Relaxed surfaces of CsMg2RhTa3O12H (P-1)

Miller indices refer to the conventional cell with roughly a = 10.7 Å, b = 8.8 Å, c = 9.3 Å, alpha = 121.9°, beta = 89.2°, gamma = 128.0°. A slab's termination, or an adsorbate's site, needn't be the most stable one. Unless it was free, the lattice is the bulk crystal's, which may come from another functional.

A (100) slab (4 Cs, 4 H, 8 Mg, 48 O, 4 Rh and 12 Ta atoms), relaxed in r2SCAN:
80
Lattice="8.7315 0 0 -3.9615 7.8246 0 0 0 31.0806" pbc="T T F"
Cs 3.322 5.38 8.078
O 5.542 0.02 8.396
O -1.447 2.924 8.46
O 0.283 5.311 8.607
Mg 5.925 1.802 9.441
Ta -1.11 4.351 9.548
Ta 0.407 7.082 9.588
H 1.071 1.36 9.831
O -1.454 6.358 10.028
O 4.085 1.099 10.162
O 5.703 3.976 10.162
O 2.87 3.75 10.675
O 1.216 1.11 10.75
O 4.373 6.319 10.815
O 6.994 1.098 10.999
O -0.155 3.713 11.006
O 1.513 6.447 10.95
Rh 2.946 1.894 11.571
Ta 4.447 4.385 11.594
Mg -2.551 6.999 11.593
Rh -0.171 1.942 12.011
Mg 1.379 4.659 11.984
Ta 3.132 7.283 12.033
O 2.952 0.094 12.603
O 4.526 2.733 12.569
O 5.99 5.212 12.716
O 1.571 2.787 12.818
O 3.121 5.394 12.783
O 8.637 0.12 12.955
O -1.344 2.766 13.414
O 0.117 5.325 13.442
O 1.774 7.763 13.425
H 1.905 2.703 13.712
Mg 5.567 1.945 14.12
Ta -1.579 4.526 14.125
Ta -0.065 7.259 14.109
O -1.603 6.409 15.003
O 3.902 1.102 15.087
O 5.579 3.782 15.119
Cs 3.95 6.259 15.423
Cs 0.82 1.566 15.658
O -0.809 4.043 15.962
O 0.868 6.723 15.993
O 6.373 1.415 16.078
Ta 4.836 0.565 16.971
Ta 6.349 3.299 16.955
Mg -0.797 5.879 16.961
H 2.865 5.121 17.368
O 4.653 2.499 17.639
O 2.996 0.062 17.655
O 6.114 5.059 17.667
O -3.866 7.704 18.126
O 1.649 2.431 18.298
O 3.199 5.038 18.263
O -1.22 2.613 18.365
O 0.244 5.092 18.512
O 1.818 7.731 18.478
Ta 1.638 0.541 19.047
Mg 3.391 3.166 19.097
Rh 4.941 5.882 19.07
Mg 7.321 0.826 19.487
Ta 0.323 3.439 19.487
Rh 1.824 5.931 19.51
O 3.257 1.377 20.13
O 4.925 4.112 20.075
O -2.224 6.726 20.081
O 0.397 1.506 20.265
O 3.554 6.715 20.331
O 1.9 4.075 20.405
O -0.933 3.849 20.919
O 0.685 6.726 20.919
O 6.224 1.466 21.052
H 3.699 6.464 21.25
Ta 4.363 0.742 21.493
Ta 5.88 3.473 21.533
Mg -1.155 6.023 21.64
O 4.487 2.513 22.473
O 6.217 4.9 22.62
O -0.772 7.804 22.685
Cs 1.448 2.444 23.003

A (100) slab (6 Cs, 6 H, 12 Mg, 72 O, 6 Rh and 18 Ta atoms), relaxed in r2SCAN:
120
Lattice="8.7315 0 0 -3.9615 7.8246 0 0 0 38.5663" pbc="T T F"
Cs 3.347 5.361 8.082
O 5.562 0.012 8.388
O -1.432 2.918 8.447
O 0.304 5.301 8.597
Mg 5.95 1.788 9.437
Ta -1.085 4.338 9.54
Ta 0.435 7.068 9.584
H 1.109 1.339 9.828
O -1.424 6.342 10.033
O 4.114 1.082 10.169
O 5.733 3.957 10.169
O 1.249 1.091 10.748
O 2.901 3.733 10.675
O 4.406 6.3 10.815
O 1.549 6.428 10.937
O 7.025 1.077 10.988
O -0.122 3.69 10.988
Rh 2.974 1.879 11.576
Ta 4.477 4.369 11.598
Mg -2.521 6.983 11.598
Rh -0.144 1.925 12.001
Mg 1.411 4.642 11.965
Ta 3.165 7.267 12.029
O 2.974 0.085 12.61
O 4.551 2.719 12.577
O 6.015 5.198 12.722
O 1.589 2.773 12.813
O 3.147 5.379 12.783
O 8.665 0.107 12.956
O -1.319 2.752 13.396
O 0.142 5.314 13.415
O 1.801 7.749 13.411
H 1.892 2.704 13.718
Mg 5.607 1.923 14.106
Ta -1.537 4.508 14.115
Ta -0.03 7.237 14.104
O -1.561 6.385 15.008
O 3.953 1.079 15.098
O 5.625 3.757 15.132
Cs 3.966 6.24 15.452
Cs 0.907 1.518 15.7
O -0.739 4.011 15.928
O 6.441 1.378 16.043
O 0.915 6.684 15.953
Ta 4.909 0.522 16.946
Ta 6.423 3.253 16.931
Mg -0.712 5.831 16.952
H 3.045 4.873 17.4
O 3.109 0.013 17.686
O 4.769 2.438 17.688
O -2.494 4.985 17.696
O -3.689 7.631 18.131
O 1.799 2.397 18.34
O -1.079 2.561 18.294
O 3.326 4.942 18.314
O 1.942 7.626 18.386
O 0.376 5.03 18.477
Ta 1.803 0.489 19.12
Rh 5.073 5.808 19.087
Mg 3.543 3.08 19.233
Mg 7.42 0.775 19.333
Ta 0.428 3.366 19.446
Rh 1.929 5.871 19.48
O -2.106 6.649 20.089
O 0.432 1.458 20.226
O 5.059 4.053 20.18
O 3.31 1.294 20.272
O 3.675 6.737 20.253
O 1.959 4.048 20.436
O 6.194 1.417 20.879
O -0.877 3.841 20.88
O 0.764 6.695 20.87
H 3.956 6.806 21.167
Ta 4.54 0.602 21.636
Ta 6.053 3.333 21.621
Mg -1.018 5.848 21.614
O 4.522 2.476 22.523
O 6.086 4.995 22.613
O -0.991 7.668 22.639
Cs 1.324 2.337 22.866
Cs 3.035 5.439 23.114
O 5.338 0.097 23.435
O 7.01 2.776 23.469
O -0.169 5.295 23.559
Mg 5.356 1.931 24.46
Ta -1.7 4.442 24.463
Ta -0.193 7.171 24.451
H 0.339 1.151 24.848
O 3.55 1.103 25.171
O 5.201 3.93 25.156
O -1.872 6.365 25.152
O 2.298 3.748 25.611
O 0.643 1.081 25.754
O 3.854 6.3 25.784
O 0.987 6.481 25.845
O 6.412 1.136 25.99
O -0.743 3.77 25.956
Ta 3.836 4.412 26.537
Rh 2.375 1.93 26.565
Mg -3.141 7.038 26.601
Rh -0.742 1.976 26.99
Mg 0.791 4.696 26.969
Ta 2.525 7.31 26.968
O 2.353 0.164 27.578
O 3.938 2.778 27.579
O 5.452 5.251 27.629
O 0.982 2.764 27.818
O 2.595 5.379 27.751
O 8.062 0.122 27.891
O 6.849 2.773 28.398
O 1.268 7.722 28.398
O -0.306 5.337 28.533
H 1.122 2.516 28.739
Ta -2.165 4.611 28.982
Ta -0.645 7.341 29.026
Mg 5.012 2.067 29.13
O -2.034 6.378 29.969
O 3.663 0.937 30.119
O 5.4 3.843 30.178
Cs 3.655 6.319 30.485

A (1-10) slab (4 Cs, 4 H, 8 Mg, 48 O, 4 Rh and 12 Ta atoms), relaxed in r2SCAN:
80
Lattice="8.7106 0 0 4.026 7.876 0 0 0 31.3453" pbc="T T F"
H 8.904 3.547 8.275
Cs 4.884 6.564 8.296
O 2.344 1.398 8.639
O 9.597 4.147 8.557
O 8 6.959 8.573
Rh 2.335 3.173 9.595
Mg 9.3 5.816 9.637
Ta 3.643 0.51 9.699
O 4.049 2.355 10.317
O 11.128 5.109 10.392
O 9.569 7.826 10.383
O 9.764 2.597 10.934
O 6.836 2.422 10.96
O 5.178 5.126 10.994
O 6.606 7.591 11.037
O 12.334 7.601 10.958
O 8.13 5.085 11.095
Ta 6.657 0.627 11.789
Mg 5.079 3.187 11.802
Ta 3.508 5.805 11.775
Ta 8.334 3.306 11.963
Mg 1.128 0.686 12.111
Ta 6.657 5.917 12.256
O 10.784 6.752 12.821
O 5.259 1.357 12.865
O 8.178 1.546 12.883
O 3.558 4.183 12.94
O 6.687 4.145 13.004
O 5.051 6.671 13.022
O 2.361 1.554 13.445
O 9.461 3.939 13.452
O 7.839 6.772 13.467
Mg 9.516 5.881 14.197
Rh 4.017 0.757 14.315
Ta 2.49 3.252 14.343
O 4.051 2.584 15.279
O 11.049 5.049 15.327
O 9.545 7.616 15.351
H 6.403 0.058 15.542
Cs 7.298 2.468 15.55
Cs 5.228 5.368 15.795
H 6.123 7.778 15.804
O 2.981 0.221 15.994
O 1.477 2.788 16.019
O 8.475 5.253 16.066
Ta 10.035 4.584 17.002
Rh 8.508 7.079 17.03
Mg 3.01 1.955 17.148
O 4.687 1.064 17.878
O 3.064 3.897 17.893
O 10.164 6.283 17.9
O 7.474 1.166 18.324
O 5.838 3.691 18.341
O 8.967 3.653 18.405
O 1.742 1.085 18.525
O 4.347 6.291 18.462
O 7.266 6.48 18.48
Ta 5.868 1.92 19.089
Mg 11.397 7.151 19.234
Ta 4.192 4.53 19.383
Mg 7.446 4.65 19.543
Ta 9.018 2.031 19.57
Ta 5.869 7.209 19.556
O 5.92 0.245 20.308
O 4.396 2.751 20.25
O 0.191 0.235 20.387
O 7.347 2.711 20.351
O 2.761 5.24 20.411
O 5.689 5.415 20.386
O 2.956 0.011 20.962
O 1.397 2.727 20.954
O 8.477 5.482 21.028
Ta 8.882 7.326 21.646
Mg 3.225 2.02 21.708
Rh 10.19 4.664 21.75
O 10.181 6.439 22.706
O 4.526 0.877 22.772
O 2.928 3.689 22.788
Cs 7.642 1.273 23.049
H 3.622 4.289 23.07

A (1-11) slab (4 Cs, 4 H, 8 Mg, 48 O, 4 Rh and 12 Ta atoms), relaxed in r2SCAN with the first 29 atoms held:
80
Lattice="8.7106 0 0 -2.4479 8.4217 0 0 0 30.0765" pbc="T T F"
Ta 7.183 3.273 12.721
Ta 6.001 6.242 12.777
O 4.13 1.194 13.595
O 1.231 1.128 13.703
O 7.054 1.674 13.786
O 0.025 3.801 13.767
O -0.965 6.7 13.784
Mg 5.857 0.037 13.89
O 6.167 4.529 13.91
Ta 0.184 8.283 13.914
Cs 3.261 4.055 14.026
O 1.796 7.024 14.256
O 4.905 6.988 14.265
Rh -0.019 2.089 14.915
Mg -1.004 5.148 15.162
O 0.294 8.315 15.902
O 3.311 8.382 15.979
O 8.522 0.43 16.13
H 2.387 2.803 16.089
O 7.666 3.326 16.18
Ta 1.774 6.931 16.228
Ta 4.936 7.341 16.241
O 1.492 2.524 16.289
O 0.635 5.42 16.34
H 6.771 3.047 16.381
O 3.399 5.89 16.49
O 6.416 5.957 16.568
Mg 1.451 0.702 17.308
Rh 0.466 3.762 17.555
Mg 5.438 0.262 8.731
O 0.976 3.451 8.793
H 3.353 5.98 8.802
O 6.831 3.36 9.023
O 7.258 0.602 9.092
O 3.77 4.015 9.166
O 3.099 6.847 9.156
H 6.638 6.781 9.186
O 5.808 6.301 9.274
Ta -0.493 2.252 9.403
Ta 2.6 2.635 9.497
O 1.238 1.101 9.558
O 4.049 1.226 9.58
Mg 5.549 4.466 10.088
Rh 4.641 7.38 10.436
Cs 1.232 5.656 11.184
O -0.397 2.413 11.285
O 2.627 2.59 11.359
Mg 1.086 0.969 11.601
Ta 4.334 1.235 11.635
O 7.055 4.947 11.608
O 4.51 5.736 11.648
O 3.244 8.399 11.635
O 5.447 2.802 11.705
O 6.166 7.825 11.728
O 0.36 8.35 11.912
O 1.735 7.213 18.194
O 4.909 7.267 18.212
O 2.172 4.078 18.545
Mg 3.271 5.756 18.481
O 3.122 1.257 18.588
Cs 6.129 1.625 18.638
Ta 6.521 6.036 18.566
O -0.826 4.704 18.748
O -0.991 7.569 18.658
O 0.537 2.131 18.818
O 4.974 4.734 18.936
Ta 2.223 2.539 19.789
Ta 0.661 7.954 19.772
O 6.337 6.046 20.529
O 3.96 2.975 20.569
O 2.436 7.621 20.673
Mg -0.534 4.643 20.757
O 2.156 0.845 20.865
Ta 5.12 4.463 20.901
O 0.284 6.414 20.851
O 1.424 4.058 21.066
Rh 2.182 5.823 21.332
O 6.651 3.578 21.46
Cs 7.919 0.104 21.761
O 3.995 5.425 22.073

A (001) slab (4 Cs, 4 H, 8 Mg, 48 O, 4 Rh and 12 Ta atoms), relaxed in r2SCAN:
80
Lattice="8.7106 0 0 -2.2367 8.4402 0 0 0 32.3393" pbc="T T F"
O 0.592 3.43 7.939
Cs 7.613 1.069 8.877
O 1.246 6.269 9.183
Ta 0.744 4.404 9.406
O 4.752 0.855 9.566
O -0.916 4.538 10.153
Mg 3.416 2.199 10.284
O 3.672 6.792 10.33
Ta 1.899 7.713 10.279
O 4.397 3.945 10.38
O 2.418 0.252 10.558
O 1.73 3.316 10.629
Ta 4.334 5.394 11.462
Mg -1.005 5.348 11.867
O 1.722 7.557 12.207
H 0.029 1.529 12.329
O 3.4 1.982 12.327
Rh 2.327 0.261 12.571
O 5.919 5.075 12.572
Rh 1.821 3.351 12.714
O 2.967 4.996 12.665
O -1.191 7.167 12.691
H 4.221 1.896 12.814
O 4.592 7.193 12.752
O 0.78 1.604 12.926
O 0.211 4.478 13.052
Mg 2.849 6.79 13.724
Ta 6.06 6.793 13.872
O 2.417 0.366 14.667
Cs 5.085 3.149 14.847
O 1.766 3.366 14.768
Ta 0.246 4.614 15.007
O 6.002 8.328 15.048
O 2.952 8.43 14.996
Mg 0.791 1.517 15.072
O 7.22 5.606 15.06
O 1.361 6.229 15.14
O 4.505 6.215 15.173
O 7.937 2.852 15.342
Ta 1.326 8.088 15.966
Ta 4.489 7.739 16.374
O 0.115 4.534 16.997
O 3.547 1.171 17.166
O 6.691 1.158 17.199
O 0.832 1.78 17.279
Ta 7.806 2.773 17.333
Mg -1.449 5.869 17.267
O 2.864 7.396 17.343
O -0.186 7.498 17.292
Cs 2.967 4.237 17.492
O 6.286 4.02 17.571
O 5.635 7.021 17.672
Ta 1.992 0.594 18.467
Mg 5.203 0.597 18.615
O 7.841 2.909 19.287
O -1.439 5.783 19.414
H 3.831 5.491 19.526
O 0.532 0.22 19.648
O 3.46 0.194 19.587
Rh 6.231 4.036 19.625
O 5.085 2.39 19.674
O 2.133 2.311 19.767
Rh 5.725 7.125 19.768
O 4.652 5.405 20.012
H -0.688 5.858 20.01
O 4.093 8.27 20.133
Mg 0.346 2.038 20.472
Ta 3.718 1.993 20.877
O 6.322 4.071 21.71
O 5.634 7.135 21.781
O 4.38 0.595 22.01
O 3.655 3.441 21.959
Mg 4.636 5.188 22.055
Ta 3.916 8.113 22.06
O 0.257 2.848 22.187
O 3.3 6.532 22.773
Ta 7.308 2.982 22.934
O 6.806 1.117 23.157
Cs 0.439 6.318 23.462
O 7.46 3.956 24.4

A (1-10) slab (8 Cs, 8 H, 16 Mg, 96 O, 8 Rh and 24 Ta atoms), relaxed in r2SCAN:
160
Lattice="9.1639 0 0 -0.2583 14.9728 0 0 0 31.3453" pbc="T T F"
H 2.792 11.954 7.643
H 7.39 5.494 8.317
Cs 2.896 7.335 8.331
Cs 1.207 14.778 8.398
O 6.054 11.809 8.498
O 1.634 4.425 8.577
O 7.557 4.585 8.574
O 4.445 4.694 8.648
O 2.868 12.14 8.581
O 8.937 12.159 8.58
Rh 5.992 3.815 9.605
Mg -0.021 3.96 9.644
Rh 1.268 11.281 9.594
Ta 7.465 11.567 9.628
Ta 3.033 4.032 9.725
Mg 4.438 11.425 9.652
O 8.854 10.275 10.309
O 1.591 2.672 10.424
O 4.41 2.764 10.353
O 7.615 2.794 10.423
O 2.887 10.246 10.424
O 6.048 10.233 10.455
O 6.127 5.224 10.935
O 1.439 12.751 10.868
O 3.013 0.339 10.972
O 6.178 0.389 11.014
O 9.147 0.444 10.969
O 2.883 5.381 11.033
O 7.488 7.827 10.964
O 1.497 7.865 11.005
O 4.424 7.94 10.968
O 7.317 12.87 10.985
O -0.041 5.353 11.09
O 4.39 12.827 11.075
Ta 7.626 1.43 11.716
Mg 4.587 1.446 11.825
Mg -0.119 8.948 11.803
Ta 2.937 8.942 11.803
Ta 6.043 8.899 11.81
Ta 1.563 1.425 11.896
Ta 7.48 6.083 11.959
Ta 2.789 13.576 11.963
Mg 4.464 6.124 12.114
Mg 8.91 13.599 12.093
Ta 5.883 13.65 12.231
Ta 1.415 6.183 12.261
O 0.016 2.203 12.848
O 2.953 2.213 12.923
O 6.055 7.102 12.89
O 4.48 9.686 12.851
O 7.397 9.688 12.898
O 1.333 14.595 12.898
O 6.247 2.238 12.958
O -0.119 7.061 13.009
O 2.891 7.173 13.03
O 1.511 9.725 12.961
O 4.333 14.529 12.996
O 7.343 14.631 13.007
O 4.586 4.616 13.444
O 7.462 4.782 13.441
O -0.139 12.092 13.417
O 5.998 12.195 13.438
O 2.728 12.265 13.425
O 1.559 4.722 13.462
Mg -0.065 3.751 14.208
Mg 4.373 11.24 14.206
Rh 3.062 3.622 14.34
Ta 5.994 3.643 14.331
Ta 1.26 11.139 14.349
Rh 7.499 11.094 14.314
O 4.617 2.681 15.311
O -0.114 10.162 15.303
O 2.87 10.379 15.345
O 1.414 2.866 15.387
O 7.606 2.882 15.351
O 5.853 10.344 15.367
Cs 7.3 7.443 15.537
H 1.251 1.958 15.648
H 5.677 9.433 15.611
Cs 2.587 14.927 15.566
H 3.303 5.741 15.735
H 7.729 13.217 15.697
Cs 6.393 0.248 15.779
Cs 1.68 7.731 15.809
O 3.127 4.83 15.978
O 6.109 4.796 16.001
O -0.07 5.013 16.042
O 1.374 12.293 15.994
O 7.565 12.308 15.958
O 4.363 12.494 16.035
Ta 7.72 4.036 16.997
Rh 1.48 4.081 17.031
Ta 2.985 11.532 17.014
Rh 5.918 11.553 17.006
Mg 4.607 3.935 17.14
Mg -0.119 11.423 17.138
O 6.251 2.909 17.92
O 2.982 2.979 17.907
O -0.046 3.083 17.929
O 1.517 10.393 17.904
O 7.421 10.452 17.883
O 4.393 10.558 17.901
O 1.637 0.543 18.338
O 4.646 0.645 18.349
O 6.088 8.001 18.316
O -0.066 8.114 18.337
O 7.647 0.579 18.448
O 7.468 5.449 18.384
O 1.583 5.486 18.447
O 2.733 12.937 18.387
O 6.027 12.961 18.422
O 4.5 5.489 18.495
O 2.924 8.073 18.455
O -0.2 12.972 18.497
Ta 3.096 1.525 19.114
Ta 7.565 8.992 19.084
Mg 4.516 9.051 19.231
Mg 0.069 1.575 19.252
Ta 6.191 1.599 19.382
Ta 1.499 9.091 19.386
Ta 7.417 13.749 19.449
Mg -0.065 6.227 19.542
Ta 6.043 6.232 19.542
Ta 2.937 6.276 19.535
Mg 4.393 13.728 19.52
Ta 1.354 13.744 19.629
O 4.59 2.347 20.271
O 7.483 7.309 20.341
O -0.143 9.822 20.255
O 6.096 9.794 20.312
O 2.802 14.786 20.331
O 1.663 2.305 20.36
O 4.556 7.234 20.377
O 1.491 7.347 20.381
O 2.852 9.951 20.411
O -0.167 14.73 20.376
O 5.967 14.836 20.373
O 7.54 2.423 20.477
O 2.932 4.942 20.89
O 6.092 4.929 20.921
O 1.365 12.38 20.923
O 7.389 12.502 20.921
O 0.126 4.9 21.036
O 4.57 12.411 20.993
Ta 5.946 11.142 21.621
Ta 1.514 3.608 21.717
Mg 4.542 3.749 21.693
Mg -0.163 11.215 21.701
Rh 2.988 11.359 21.74
Rh 7.712 3.894 21.751
O 4.534 10.481 22.697
O 0.043 3.016 22.765
O 6.112 3.034 22.764
O 2.925 3.365 22.847
O 1.422 10.59 22.771
O 7.346 10.75 22.768
Cs 7.773 0.397 22.947
Cs 6.084 7.84 23.014
H 1.59 9.68 23.028
H 6.187 3.22 23.703

A (21-3) slab (10 Cs, 10 H, 20 Mg, 120 O, 10 Rh and 30 Ta atoms), relaxed in r2SCAN with the first 74 atoms held:
200
Lattice="8.8454 0 0 -2.6373 22.6556 0 0 0 29.147" pbc="T T F"
Ta -0.199 9.763 12.266
Mg 0.75 2.371 12.368
Rh -1.173 17.359 12.368
O 7.118 13.721 12.5
O 0.384 20.848 12.52
O 2.07 5.603 12.638
O 7.807 6.247 12.63
O 6.306 21.295 12.568
H 7.338 1.111 12.677
O 5.058 5.685 12.656
O 1.121 13.239 12.719
O 4.283 13.3 12.716
O 3.278 20.82 12.739
Cs 4.796 1.016 13.014
O 0.679 8.229 13.216
O 1.759 0.655 13.294
O 8.019 1.368 13.301
O -0.221 15.803 13.294
O 6.039 16.516 13.301
O 7.119 8.941 13.379
Cs 3.002 16.155 13.581
O 3.515 3.871 13.878
O 6.677 3.932 13.876
O 2.74 11.486 13.939
H 0.46 16.06 13.918
O 1.883 19.007 13.855
O -0.009 10.924 13.965
O 5.728 11.568 13.957
O -1.145 18.531 14.027
O 0.68 3.45 14.095
O 4.777 18.978 14.075
Mg 7.048 14.8 14.227
Rh -2.512 22.467 14.227
Ta -0.848 7.408 14.329
Ta 1.912 4.822 14.529
Ta 1.067 12.485 14.462
Mg 0.16 20.023 14.472
Ta 3.38 20.314 14.618
Mg 5.132 5.113 14.675
Ta 4.225 12.651 14.685
Ta 6.14 17.728 14.818
Rh 7.804 2.669 14.92
Mg 7.089 10.336 14.92
O 0.515 6.158 15.072
O 6.437 6.605 15.12
O 4.612 21.686 15.052
H 4.832 9.076 15.229
O -0.436 13.569 15.19
O 2.552 13.65 15.208
O 5.301 14.213 15.182
O 3.409 6.129 15.292
O -1.385 21.204 15.271
O 1.777 21.265 15.268
Cs 2.29 8.981 15.566
O -0.09 1.113 15.846
O -0.747 8.62 15.846
O -1.827 16.195 15.768
O 6.17 1.826 15.853
O 5.513 9.333 15.853
O 4.613 16.907 15.931
Cs 3.134 1.465 16.133
O 2.014 4.317 16.408
O 1.009 11.836 16.431
O 4.171 11.897 16.428
H 0.591 1.37 16.47
O 6.33 18.889 16.517
O 0.234 19.451 16.491
O 3.222 19.533 16.509
O 7.832 3.841 16.579
O 4.908 4.288 16.627
O 7.02 11.415 16.647
Mg 7.179 0.11 16.779
Rh 6.465 7.777 16.779
Ta 5.491 15.373 16.881
H 3.082 20.285 6.962
Cs 4.129 16.095 7.299
O 1.713 14.396 7.8
O 2.983 20.602 7.863
O 2.217 0.421 8.284
Cs 7.842 0.189 8.407
O 7.031 3.099 8.6
O 5.122 18.539 8.551
Cs 6.63 7.798 8.699
O 5.913 10.707 8.727
O 0.057 5.752 8.755
O 2.393 17.815 8.824
O 0.266 10.671 8.913
O -0.859 18.265 8.938
O 3.982 2.483 8.97
O 3.078 10.046 9.019
O 1.209 3.357 9.119
Mg 0.559 21.538 9.225
Ta 3.426 19.283 9.344
Rh 1.825 5.419 9.439
Mg 5.276 3.77 9.495
Ta 8.244 4.088 9.53
Ta 1.531 13.868 9.475
Ta 2.44 1.728 9.559
Ta 4.39 11.244 9.609
Mg -1.343 11.64 9.593
Mg 0.692 17.288 9.739
Ta -2.223 19.261 9.665
Rh 1.356 9.458 9.774
O 2.957 12.693 9.971
O -0.21 13.297 9.971
O -1.193 20.89 10.013
O 3.676 5.156 10.094
O 1.857 20.359 10.137
O 4.932 20.413 10.144
O 6.69 5.201 10.176
O 2.096 7.388 10.182
O 5.714 12.796 10.218
H 3.051 7.375 10.335
O 1.475 15.42 10.547
H 6.84 15.733 10.556
O 3.205 0.256 10.701
O -0.228 8.574 10.745
O 0.764 0.969 10.798
O -1.109 16.02 10.772
O 3.362 18.636 11.257
O 8.25 3.607 11.408
O 4.472 10.856 11.419
O 6.462 18.588 11.387
O 2.508 2.918 11.479
O 5.24 3.444 11.483
O 1.493 10.435 11.475
O 7.347 11.054 11.549
O 0.548 18.127 11.544
Mg 0.789 6.879 11.746
Rh -0.076 14.521 11.654
Ta -1.021 22.15 11.74
Ta 3.542 4.428 11.904
Mg 2.729 11.982 11.987
Ta 1.754 19.55 11.977
Ta 5.901 12.375 12.077
Mg 4.96 19.849 12.102
Ta 6.663 4.769 12.161
Mg 0.332 5.287 17.045
Ta -1.371 20.367 16.986
Ta -0.609 12.761 17.07
Ta 3.538 5.586 17.17
Mg 2.563 13.154 17.16
Ta 1.75 20.709 17.243
Ta 6.313 2.986 17.407
Mg 4.503 18.257 17.401
Rh 5.368 10.615 17.493
O 4.744 7.009 17.603
O 6.791 14.082 17.598
O 0.82 14.28 17.728
O 3.799 14.701 17.672
O 5.888 21.529 17.739
O 0.052 21.692 17.664
O 2.784 22.218 17.668
O 7.675 6.548 17.76
O 1.93 6.5 17.89
O 7.165 1.511 18.349
O 4.724 2.224 18.446
O 6.401 9.116 18.375
O 5.52 16.562 18.402
H 7.297 9.403 18.591
O 3.817 9.716 18.6
H 2.241 17.761 18.812
O -0.422 12.34 18.929
O 0.36 4.723 19.003
O 3.435 4.778 19.01
O 3.196 17.748 18.965
O -1.398 19.935 18.971
O 6.485 4.246 19.134
O 1.616 19.98 19.053
O 5.502 11.839 19.176
O 2.335 12.443 19.176
Mg 4.6 7.848 19.408
Rh 3.936 15.678 19.373
Ta 7.515 5.875 19.482
Ta 0.902 13.892 19.538
Ta 5.489 0.752 19.588
Mg 6.635 13.496 19.554
Ta 5.894 21.048 19.617
Ta 3.761 11.268 19.672
Rh 3.467 19.717 19.708
Mg 0.016 21.366 19.652
Ta 1.866 5.853 19.803
Mg 4.733 3.598 19.922
O 4.083 21.779 20.028
O 2.214 15.09 20.128
O 6.151 6.872 20.209
O 5.026 14.466 20.234
O 1.31 22.653 20.177
O 2.899 7.321 20.323
O -0.621 14.429 20.42
Cs -1.338 17.338 20.448
O 5.235 19.384 20.392
O -1.739 22.037 20.547
O 0.17 6.597 20.596
Cs 0.088 2.291 20.74
O 5.712 2.059 20.863
O 2.309 4.534 21.284
O 3.579 10.741 21.347
Cs 1.163 9.041 21.848
H 2.21 4.851 22.185
